Relaxed structures from a DFT study of the Al-terminated θ-CuAl2(110) / 7 atomic planes of N-terminated rock-salt TiN(111) / Al-terminated θ-CuAl2(110) junction

They can include metastable forms and reference structures, such as a clean host or a free molecule. Learned potentials proposed many of the starting structures, and made any amorphous part.

The stack (Al148Cu88N76Ti57), relaxed in r2SCAN under constraints:
369
Lattice="12.8327 0 0 -6.3203 11.2337 0 0 0 45" pbc="T T F"
Al 4.543 0.406 6.5
Al -0.027 2.011 6.5
Al 8.236 3.616 6.5
Al 3.667 5.22 6.5
Al -0.902 6.825 6.5
Al 7.361 8.43 6.5
Al 2.792 10.035 6.5
Cu 10.959 0.406 7.26
Cu 8.674 1.208 7.26
Cu 6.39 2.011 7.26
Cu 4.105 2.813 7.26
Cu 1.82 3.616 7.26
Cu -0.465 4.418 7.26
Cu -2.749 5.22 7.26
Cu 7.799 6.023 7.26
Cu 5.514 6.825 7.26
Cu 3.229 7.628 7.26
Cu 0.945 8.43 7.26
Cu -1.34 9.232 7.26
Cu -3.625 10.035 7.26
Cu -5.909 10.837 7.26
Al 2.258 1.208 8.019
Al 10.521 2.813 8.019
Al 5.952 4.418 8.019
Al 1.382 6.023 8.019
Al -3.187 7.628 8.019
Al 5.076 9.232 8.019
Al 0.507 10.837 8.019
Al 9.561 0.08 9.372
Al 12.357 0.732 9.372
Al 4.992 1.684 9.372
Al 7.787 2.337 9.372
Al 0.422 3.289 9.372
Al 3.218 3.942 9.372
Al 8.686 4.894 9.372
Al -1.351 5.547 9.372
Al 4.116 6.499 9.372
Al 6.912 7.152 9.372
Al -0.453 8.104 9.372
Al 2.343 8.756 9.372
Al -5.023 9.708 9.372
Al -2.227 10.361 9.372
Al 2.258 1.208 10.725
Al 10.521 2.813 10.725
Al 5.952 4.418 10.725
Al 1.382 6.023 10.725
Al -3.187 7.628 10.725
Al 5.076 9.232 10.725
Al 0.507 10.837 10.725
Cu 4.108 2.829 11.436
Cu 10.966 0.403 11.459
Cu 8.679 1.187 11.509
Cu 6.409 2.006 11.475
Cu 1.816 3.634 11.463
Cu -0.473 4.418 11.483
Cu -2.773 5.2 11.51
Cu 7.797 6.022 11.48
Cu 5.512 6.833 11.451
Cu 3.221 7.63 11.498
Cu 0.953 8.43 11.498
Cu -1.325 9.232 11.466
Cu -3.609 10.03 11.457
Cu -5.898 10.844 11.483
Al 4.566 0.413 12.146
Al -0.908 6.821 12.152
Al 7.358 8.422 12.199
Al -0.028 2.02 12.259
Al 8.215 3.61 12.271
Al 3.668 5.243 12.269
Al 2.794 10.019 12.302
Al 2.727 2.575 13.497
Al 5.556 3.161 13.507
Al 5.547 10.446 13.548
Al -4.509 11.127 13.527
Al 10.095 1.489 13.554
Al -1.784 4.184 13.636
Al 0.98 4.8 13.586
Al 6.389 5.726 13.565
Al 9.182 6.332 13.637
Al 4.646 7.903 13.6
Al -2.732 8.893 13.555
Al 0.05 9.556 13.612
Al 7.259 0.959 13.673
Al 1.882 7.374 13.687
Al -0.892 6.849 14.828
Al 4.606 0.365 14.873
Al 7.451 8.415 14.932
Al -0.007 2.044 15.009
Al 8.235 3.647 15.015
Al 3.899 5.232 15.051
Al 2.584 10.072 15.093
Cu 4.238 2.739 15.449
Cu 10.902 0.203 15.548
Cu 2.284 1.252 15.553
Cu 7.747 5.955 15.64
Cu -1.383 9.214 15.624
Cu -3.63 10.053 15.605
Cu 8.678 1.29 15.653
Cu 10.593 2.791 15.693
Cu 1.977 3.756 15.656
Cu -0.34 4.515 15.739
Cu -2.671 5.295 15.745
Cu 5.577 6.908 15.704
Cu -5.924 10.827 15.656
Cu 3.325 7.778 15.787
Cu 0.875 8.388 15.782
Cu -0.833 6.578 17.247
Al 4.589 9.483 17.514
Al 3.525 0.562 17.588
Al 1.156 2.416 17.612
Al 3.879 3.636 17.624
Al 6.632 4.827 17.572
Al 1.519 5.31 17.592
Al 6.977 7.707 17.621
Al -3.122 8.901 17.639
Al -0.362 10.03 17.624
Al 11.31 1.194 17.651
Al 8.933 2.926 17.653
N 5.167 0.337 18.573
N 0.136 1.134 18.624
N 2.883 2.176 18.563
N 10.578 2.693 18.647
N 5.542 3.528 18.571
N 8.242 4.463 18.608
N 3.168 5.087 18.641
N 0.89 6.806 18.636
N -4.191 7.632 18.585
N 6.249 9.218 18.571
N 4.06 11.04 18.645
N 7.967 1.669 18.732
N 0.609 3.936 18.705
N 6.059 6.339 18.67
N 3.645 8.205 18.686
N -1.485 8.749 18.665
N 1.146 9.882 18.724
N -3.724 10.48 18.7
N -1.83 5.739 18.774
Ti 6.936 0.321 19.714
Ti 2.657 6.816 19.713
Ti 2.845 9.713 19.709
Ti 10.014 4.401 19.755
Ti 4.904 5.06 19.843
Ti -0.163 5.513 19.809
Ti -2.47 7.288 19.801
Ti 0.256 8.391 19.775
Ti 1.818 0.788 19.867
Ti 9.601 1.348 19.89
Ti 4.611 1.999 19.853
Ti -0.552 2.65 19.885
Ti 7.208 3.173 19.859
Ti 7.721 6.122 19.857
Ti 5.276 7.896 19.87
Ti -4.859 9.167 19.86
Ti 5.705 10.828 19.862
Ti 2.211 3.771 19.995
Ti -2.101 10.265 19.979
N 8.576 0.007 21.049
N 1.914 8.298 21.024
N 3.54 0.638 21.085
N 11.318 1.211 21.074
N 6.237 1.785 21.06
N 1.195 2.392 21.105
N 8.953 2.98 21.066
N 3.922 3.596 21.079
N -1.172 4.17 21.085
N 6.612 4.777 21.067
N 1.557 5.344 21.097
N 9.333 5.94 21.059
N 4.24 6.557 21.075
N -0.792 7.108 21.065
N 6.994 7.728 21.066
N -3.151 8.885 21.093
N 4.629 9.498 21.065
N -0.434 10.061 21.086
N -5.487 10.686 21.087
Ti 5.238 0.434 22.324
Ti 0.185 1.019 22.269
Ti 7.897 1.61 22.266
Ti 2.919 2.194 22.343
Ti 10.631 2.785 22.34
Ti 5.578 3.369 22.285
Ti 0.517 3.969 22.336
Ti 8.314 4.552 22.306
Ti 3.269 5.171 22.34
Ti -1.845 5.723 22.26
Ti 5.952 6.356 22.27
Ti 0.893 6.899 22.336
Ti -4.169 7.519 22.305
Ti 3.602 8.138 22.274
Ti -1.456 8.681 22.34
Ti 6.341 9.315 22.349
Ti 1.227 9.866 22.269
Ti -3.819 10.485 22.303
Ti 3.978 11.068 22.274
N 6.893 0.208 23.531
N 1.862 0.824 23.543
N 9.621 1.411 23.505
N 4.579 2.018 23.549
N -0.502 2.593 23.535
N 7.276 3.166 23.524
N 9.983 4.351 23.522
N 4.93 4.976 23.524
N -0.133 5.539 23.545
N 7.647 6.152 23.516
N -2.498 7.309 23.543
N 5.287 7.93 23.544
N 0.255 8.48 23.534
N 2.939 9.694 23.512
N -2.116 10.26 23.542
N 5.667 10.867 23.524
N 2.24 3.796 23.56
N 2.581 6.74 23.585
N -4.838 9.097 23.55
Ti 8.605 0.032 24.614
Ti 6.597 4.773 24.63
Ti 3.607 0.63 24.75
Ti 11.367 1.154 24.724
Ti 1.215 2.456 24.719
Ti 8.997 3.015 24.742
Ti -1.209 4.209 24.747
Ti 9.354 5.87 24.749
Ti -0.78 7.141 24.739
Ti 6.205 1.804 24.756
Ti 4.239 6.647 24.835
Ti 6.965 7.75 24.808
Ti -3.225 8.915 24.752
Ti 4.658 9.524 24.8
Ti -0.408 9.977 24.766
Ti 3.88 3.482 24.895
Ti 1.65 5.324 24.901
Ti 1.838 8.221 24.896
Ti -5.518 10.636 24.854
N 6.326 9.299 25.834
N 2.849 2.134 25.877
N 8.219 4.557 25.91
N 3.349 5.155 25.886
N 5.981 6.289 25.944
N 0.85 6.832 25.924
N -1.564 8.698 25.939
N 3.886 11.101 25.905
N 5.274 0.276 26.037
N 0.238 1.11 25.962
N 7.933 1.627 26.047
N 10.68 2.669 25.985
N 5.649 3.467 26.037
N 0.436 3.998 25.965
N -1.754 5.82 26.038
N -4.146 7.405 26.024
N 3.605 8.231 25.973
N 1.327 9.95 25.969
N -3.746 10.575 26.001
Al 6.935 0.167 26.985
Al 1.883 0.878 26.955
Al 9.66 1.387 26.997
Al -0.495 2.61 26.959
Al 7.291 3.24 27.022
Al 4.858 5.007 26.986
Al 7.618 6.136 26.971
Al -2.482 7.331 26.988
Al 2.977 9.726 27.017
Al -2.138 10.211 27.037
Al -0.094 5.555 27.096
Cu 5.334 8.456 27.362
Cu 3.633 6.646 28.828
Cu 1.185 7.256 28.822
Cu 0.234 1.01 28.918
Cu -1.068 8.118 28.906
Cu 7.18 9.739 28.865
Cu 4.849 10.518 28.871
Cu 8.852 0.045 28.955
Cu 2.151 2.509 28.956
Cu 10.432 4.207 28.951
Cu 8.137 4.98 29.002
Cu 5.89 5.817 28.984
Cu -3.238 9.075 28.97
Cu 8.543 2.548 29.055
Cu -0.073 3.597 29.06
Cu 6.589 1.06 29.161
Al 1.926 4.96 29.513
Al 2.595 0.151 29.59
Al 10.833 1.756 29.598
Al 0.607 9.801 29.553
Al 6.223 3.434 29.74
Al -2.946 6.618 29.678
Al 5.399 8.184 29.781
Al 3.571 2.836 30.935
Al 2.627 7.658 30.923
Al 4.458 5.475 30.997
Al -0.136 7.127 31.01
Al -4.674 8.7 30.972
Al -1.88 9.302 31.043
Al 3.529 10.232 31.023
Al 6.294 10.849 30.973
Al 5.273 0.634 31.103
Al 8.102 1.225 31.112
Al 0.734 2.311 31.055
Al 9.018 3.907 31.08
Al -1.04 4.585 31.061
Al 7.239 6.138 31.053
Al 2.614 0.186 32.335
Al 10.857 1.778 32.349
Al 1.715 5.012 32.306
Al 0.841 9.787 32.336
Al -2.849 6.609 32.41
Al 6.263 3.383 32.466
Al 5.417 8.21 32.457
Cu 9.013 0.163 33.146
Cu 4.42 1.791 33.134
Cu 2.15 2.609 33.099
Cu -0.137 3.394 33.15
Cu 10.406 4.186 33.126
Cu 5.834 5.799 33.142
Cu 3.556 6.601 33.111
Cu 1.288 7.4 33.111
Cu -3.288 9.009 33.129
Cu 7.282 9.831 33.098
Cu 4.982 10.613 33.126
Cu 6.721 0.967 33.172
Cu 8.118 5.001 33.152
Cu -1.002 8.198 33.158
Al 0.308 0.984 33.884
Al 8.571 2.589 33.884
Al 4.002 4.193 33.884
Al -0.568 5.798 33.884
Al 7.696 7.403 33.884
Al 3.126 9.008 33.884
Al -1.443 10.613 33.884
Al 10.407 0.508 35.237
Al 3.041 1.46 35.237
Al 5.837 2.112 35.237
Al -1.528 3.065 35.237
Al 1.268 3.717 35.237
Al 6.735 4.669 35.237
Al 9.531 5.322 35.237
Al 2.166 6.274 35.237
Al 4.962 6.927 35.237
Al -2.403 7.879 35.237
Al 0.392 8.532 35.237
Al 5.86 9.484 35.237
Al -4.177 10.137 35.237
Al 1.29 11.089 35.237
Al 0.308 0.984 36.59
Al 8.571 2.588 36.59
Al 4.002 4.193 36.59
Al -0.568 5.798 36.59
Al 7.696 7.403 36.59
Al 3.126 9.008 36.59
Al -1.443 10.613 36.59
Cu 9.009 0.181 37.349
Cu 6.724 0.984 37.349
Cu 4.439 1.786 37.349
Cu 2.155 2.588 37.349
Cu -0.13 3.391 37.349
Cu 10.418 4.193 37.349
Cu 8.133 4.996 37.349
Cu 5.849 5.798 37.349
Cu 3.564 6.601 37.349
Cu 1.279 7.403 37.349
Cu -1.006 8.205 37.349
Cu -3.29 9.008 37.349
Cu 7.258 9.81 37.349
Cu 4.973 10.613 37.349
Al 2.592 0.181 38.109
Al 10.856 1.786 38.109
Al 6.286 3.391 38.109
Al 1.717 4.996 38.109
Al -2.852 6.601 38.109
Al 5.411 8.205 38.109
Al 0.841 9.81 38.109

The stack (Al148Cu88N76Ti57), relaxed in r2SCAN under constraints:
369
Lattice="12.8327 0 0 -6.3203 11.2337 0 0 0 45" pbc="T T F"
Al 4.543 0.406 6.5
Al -0.027 2.011 6.5
Al 8.236 3.616 6.5
Al 3.667 5.22 6.5
Al -0.902 6.825 6.5
Al 7.361 8.43 6.5
Al 2.792 10.035 6.5
Cu 10.959 0.406 7.26
Cu 8.674 1.208 7.26
Cu 6.39 2.011 7.26
Cu 4.105 2.813 7.26
Cu 1.82 3.616 7.26
Cu -0.465 4.418 7.26
Cu -2.749 5.22 7.26
Cu 7.799 6.023 7.26
Cu 5.514 6.825 7.26
Cu 3.229 7.628 7.26
Cu 0.945 8.43 7.26
Cu -1.34 9.232 7.26
Cu -3.625 10.035 7.26
Cu -5.909 10.837 7.26
Al 2.258 1.208 8.019
Al 10.521 2.813 8.019
Al 5.952 4.418 8.019
Al 1.382 6.023 8.019
Al -3.187 7.628 8.019
Al 5.076 9.232 8.019
Al 0.507 10.837 8.019
Al 9.561 0.08 9.372
Al 12.357 0.732 9.372
Al 4.992 1.684 9.372
Al 7.787 2.337 9.372
Al 0.422 3.289 9.372
Al 3.218 3.942 9.372
Al 8.686 4.894 9.372
Al -1.351 5.547 9.372
Al 4.116 6.499 9.372
Al 6.912 7.152 9.372
Al -0.453 8.104 9.372
Al 2.343 8.756 9.372
Al -5.023 9.708 9.372
Al -2.227 10.361 9.372
Al 2.258 1.208 10.725
Al 10.521 2.813 10.725
Al 5.952 4.418 10.725
Al 1.382 6.023 10.725
Al -3.187 7.628 10.725
Al 5.076 9.232 10.725
Al 0.507 10.837 10.725
Cu 4.106 2.828 11.434
Cu 5.513 6.833 11.447
Cu 10.966 0.405 11.456
Cu 8.679 1.19 11.505
Cu 6.409 2.008 11.474
Cu 1.814 3.633 11.463
Cu -0.474 4.418 11.48
Cu -2.774 5.201 11.51
Cu 7.797 6.021 11.481
Cu 3.221 7.63 11.49
Cu 0.952 8.43 11.494
Cu -1.327 9.231 11.463
Cu -3.61 10.03 11.455
Cu -5.897 10.844 11.481
Al 4.569 0.414 12.146
Al -0.905 6.821 12.154
Al 7.359 8.421 12.205
Al -0.031 2.02 12.262
Al 8.214 3.611 12.277
Al 3.668 5.244 12.264
Al 2.795 10.02 12.292
Al 2.726 2.575 13.497
Al 5.551 3.156 13.506
Al -2.738 8.886 13.549
Al 5.546 10.45 13.543
Al -4.508 11.126 13.524
Al 10.095 1.484 13.552
Al -1.793 4.173 13.633
Al 0.975 4.796 13.587
Al 6.378 5.724 13.561
Al 9.17 6.324 13.642
Al 4.643 7.908 13.584
Al 0.044 9.56 13.6
Al 7.258 0.96 13.667
Al 1.873 7.371 13.671
Al -0.911 6.847 14.831
Al 4.592 0.371 14.868
Al 7.451 8.406 14.939
Al -0.018 2.039 15.008
Al 8.221 3.635 15.025
Al 3.878 5.233 15.041
Al 2.581 10.077 15.078
Cu 4.23 2.746 15.447
Cu 10.901 0.199 15.547
Cu 2.276 1.25 15.553
Cu 8.676 1.283 15.648
Cu 7.724 5.94 15.647
Cu -1.389 9.218 15.606
Cu -3.634 10.05 15.602
Cu -5.924 10.824 15.644
Cu 10.585 2.785 15.705
Cu 1.963 3.745 15.658
Cu -0.354 4.512 15.729
Cu -2.688 5.284 15.736
Cu 5.56 6.914 15.69
Cu 3.314 7.782 15.757
Cu 0.868 8.401 15.759
Cu -0.864 6.537 17.247
Al 4.563 9.457 17.524
Al 3.505 0.539 17.587
Al 1.133 2.379 17.614
Al 3.858 3.609 17.627
Al 6.622 4.793 17.584
Al 1.481 5.266 17.592
Al 6.946 7.669 17.623
Al -3.151 8.877 17.63
Al -0.383 10.002 17.616
Al 11.278 1.165 17.663
Al 8.901 2.882 17.661
N 5.148 0.312 18.575
N 0.108 1.104 18.631
N 2.861 2.148 18.566
N 5.52 3.501 18.582
N 8.225 4.424 18.623
N 3.143 5.056 18.646
N 0.868 6.772 18.633
N -4.219 7.61 18.582
N -1.512 8.719 18.644
N 6.225 9.186 18.583
N 7.94 1.637 18.746
N 10.551 2.665 18.666
N 0.58 3.897 18.702
N 6.034 6.305 18.676
N 3.623 8.176 18.689
N 1.125 9.862 18.723
N -3.75 10.456 18.693
N 4.036 11.009 18.654
N -1.86 5.704 18.775
Ti 6.909 0.298 19.69
Ti 9.98 4.367 19.74
Ti 2.628 6.786 19.676
Ti 2.82 9.683 19.726
Ti -0.182 5.468 19.823
Ti -2.487 7.25 19.786
Ti 0.215 8.37 19.766
Ti -4.897 9.134 19.84
Ti 1.801 0.749 19.878
Ti 9.578 1.322 19.922
Ti 4.571 1.978 19.87
Ti -0.561 2.613 19.896
Ti 7.194 3.152 19.895
Ti 4.897 5.013 19.853
Ti 7.678 6.113 19.892
Ti 5.255 7.869 19.88
Ti 5.668 10.818 19.882
Ti 2.187 3.745 20
Ti -2.133 10.243 19.973
N -0.827 7.084 21.046
N 1.894 8.261 21.009
N 3.514 0.628 21.088
N 11.288 1.173 21.101
N 6.22 1.759 21.066
N 1.168 2.361 21.101
N 8.921 2.962 21.093
N 3.903 3.558 21.097
N -1.206 4.129 21.086
N 6.585 4.747 21.086
N 1.529 5.316 21.089
N 9.311 5.895 21.069
N 4.227 6.524 21.063
N 6.972 7.7 21.077
N -3.17 8.855 21.067
N 4.605 9.472 21.077
N -0.453 10.035 21.077
N -5.505 10.661 21.092
N 2.233 11.211 21.055
Ti 0.861 6.88 22.247
Ti 5.213 0.41 22.27
Ti 0.153 1.009 22.301
Ti 7.885 1.549 22.312
Ti 10.592 2.753 22.307
Ti 5.563 3.36 22.335
Ti 8.272 4.529 22.328
Ti 3.232 5.16 22.288
Ti -1.854 5.702 22.281
Ti 5.95 6.301 22.31
Ti -4.171 7.52 22.291
Ti 3.593 8.088 22.311
Ti -1.48 8.643 22.339
Ti 6.32 9.284 22.293
Ti 1.213 9.856 22.26
Ti -3.812 10.451 22.297
Ti 3.959 11.015 22.336
Ti 2.859 2.161 22.369
Ti 0.499 3.919 22.367
N 6.904 0.189 23.524
N 9.583 1.365 23.54
N 4.545 1.97 23.55
N -0.164 5.522 23.53
N 7.64 6.11 23.535
N 2.561 6.715 23.503
N -2.5 7.272 23.521
N 5.255 7.909 23.548
N 0.217 8.447 23.499
N -4.831 9.068 23.523
N 2.944 9.634 23.546
N -2.151 10.259 23.52
N 5.635 10.829 23.542
N 1.842 0.833 23.576
N -0.498 2.554 23.557
N 7.233 3.165 23.561
N 2.199 3.747 23.57
N 9.949 4.324 23.552
N 4.929 4.937 23.573
Ti -0.446 10.049 24.622
Ti 11.315 1.232 24.721
Ti 8.881 2.927 24.738
Ti -1.184 4.079 24.745
Ti 1.558 5.329 24.692
Ti -0.853 7.09 24.736
Ti 6.921 7.706 24.703
Ti 1.906 8.293 24.722
Ti -3.142 8.797 24.745
Ti -5.462 10.69 24.705
Ti 3.51 0.613 24.774
Ti 6.229 1.781 24.763
Ti 3.859 3.638 24.834
Ti 9.335 5.962 24.763
Ti 2.31 11.151 24.754
Ti 6.568 4.641 24.935
Ti 4.352 6.485 24.851
Ti 4.557 9.373 24.933
Ti 1.16 2.361 24.996
N 0.122 0.945 25.87
N 5.524 3.264 25.909
N 0.523 4.005 25.932
N 3.205 5.22 25.857
N 6.039 6.304 25.863
N 8.566 7.528 25.942
N 3.537 7.99 25.935
N -1.413 8.742 25.932
N 6.35 9.372 25.947
N 1.15 9.848 25.925
N 7.96 1.443 26.006
N 2.928 2.197 25.997
N 10.52 2.782 25.953
N -1.802 5.597 25.993
N -3.779 10.328 25.986
N 4.032 11.117 26.039
N 5.196 0.406 26.091
N 8.318 4.661 26.085
N 0.873 6.924 26.092
Al 6.919 0.171 26.971
Al 9.617 1.401 26.992
Al 9.952 4.313 27.027
Al -0.125 5.455 26.973
Al 7.555 6.213 27.031
Al 2.682 6.627 27.036
Al 0.203 8.52 26.997
Al -4.89 9.068 26.981
Al -2.176 10.197 26.981
Al 5.721 10.92 26.974
Al 4.496 2.128 27.147
Cu 1.816 3.255 27.442
Cu 3.635 4.59 28.807
Cu 2.334 0.782 28.891
Cu 0.012 1.516 28.889
Cu 8.296 3.124 28.897
Cu 5.872 3.62 28.867
Cu -3.19 7.031 28.946
Cu 10.514 2.295 29.007
Cu 1.419 5.475 28.953
Cu 7.34 7.74 29
Cu -1.342 8.723 28.99
Cu 5.065 8.683 29.018
Cu 0.591 10.179 29.018
Cu 6.941 10.275 29.012
Cu 4.62 0.021 29.071
Cu -0.885 6.279 29.084
Al 5.507 6.135 29.442
Al 6.69 1.346 29.576
Al -3.608 9.513 29.583
Al 4.617 11.141 29.613
Al 10.123 4.68 29.75
Al 1.076 7.847 29.678
Al 1.797 3.1 29.82
Al 7.312 4.164 30.946
Al 0.911 0.441 31.013
Al 9.13 1.979 31.043
Al -0.908 2.637 30.994
Al 4.541 3.649 31.006
Al 2.81 5.828 30.992
Al 3.664 8.423 30.998
Al 1.952 10.589 31.003
Al 3.666 1.089 31.051
Al 0.048 5.182 31.076
Al 8.264 6.72 31.053
Al -1.785 7.4 31.076
Al 6.506 8.954 31.065
Al -0.847 10.067 31.091
Al 6.398 1.516 32.333
Al 5.529 6.299 32.276
Al -3.609 9.527 32.342
Al 10.089 4.711 32.442
Al 0.98 7.93 32.411
Al 4.615 11.132 32.363
Al 1.825 3.121 32.479
Cu 2.253 0.692 33.125
Cu -0.043 1.49 33.114
Cu 10.522 2.306 33.135
Cu 8.231 3.113 33.119
Cu 5.962 3.918 33.117
Cu 3.688 4.726 33.14
Cu -3.168 7.125 33.126
Cu 5.086 8.712 33.1
Cu 2.803 9.533 33.132
Cu -1.772 11.146 33.145
Cu 1.413 5.533 33.153
Cu -0.875 6.319 33.155
Cu 7.373 7.914 33.154
Cu 0.519 10.348 33.152
Al 8.683 0.705 33.881
Al 4.114 2.31 33.881
Al -0.456 3.915 33.881
Al 7.808 5.52 33.881
Al 3.238 7.125 33.881
Al -1.331 8.729 33.881
Al 6.932 10.334 33.881
Al 5.949 0.229 35.234
Al 11.417 1.181 35.234
Al 1.38 1.834 35.234
Al 6.848 2.786 35.234
Al 9.643 3.439 35.234
Al 2.278 4.391 35.234
Al 5.074 5.044 35.234
Al -2.291 5.996 35.234
Al 0.505 6.649 35.234
Al 5.972 7.601 35.234
Al -4.065 8.253 35.234
Al 1.403 9.205 35.234
Al 4.199 9.858 35.234
Al -3.167 10.81 35.234
Al 8.683 0.705 36.587
Al 4.114 2.31 36.587
Al -0.456 3.915 36.587
Al 7.808 5.52 36.587
Al 3.238 7.125 36.587
Al -1.331 8.729 36.587
Al 6.932 10.334 36.587
Cu 2.267 0.705 37.347
Cu -0.018 1.508 37.347
Cu 10.53 2.31 37.347
Cu 8.245 3.113 37.347
Cu 5.961 3.915 37.347
Cu 3.676 4.717 37.347
Cu 1.391 5.52 37.347
Cu -0.893 6.322 37.347
Cu -3.178 7.125 37.347
Cu 7.37 7.927 37.347
Cu 5.085 8.729 37.347
Cu 2.801 9.532 37.347
Cu 0.516 10.334 37.347
Cu -1.769 11.137 37.347
Al 6.399 1.508 38.106
Al 1.829 3.113 38.106
Al 10.092 4.717 38.106
Al 5.523 6.322 38.106
Al 0.954 7.927 38.106
Al -3.616 9.532 38.106
Al 4.648 11.137 38.106
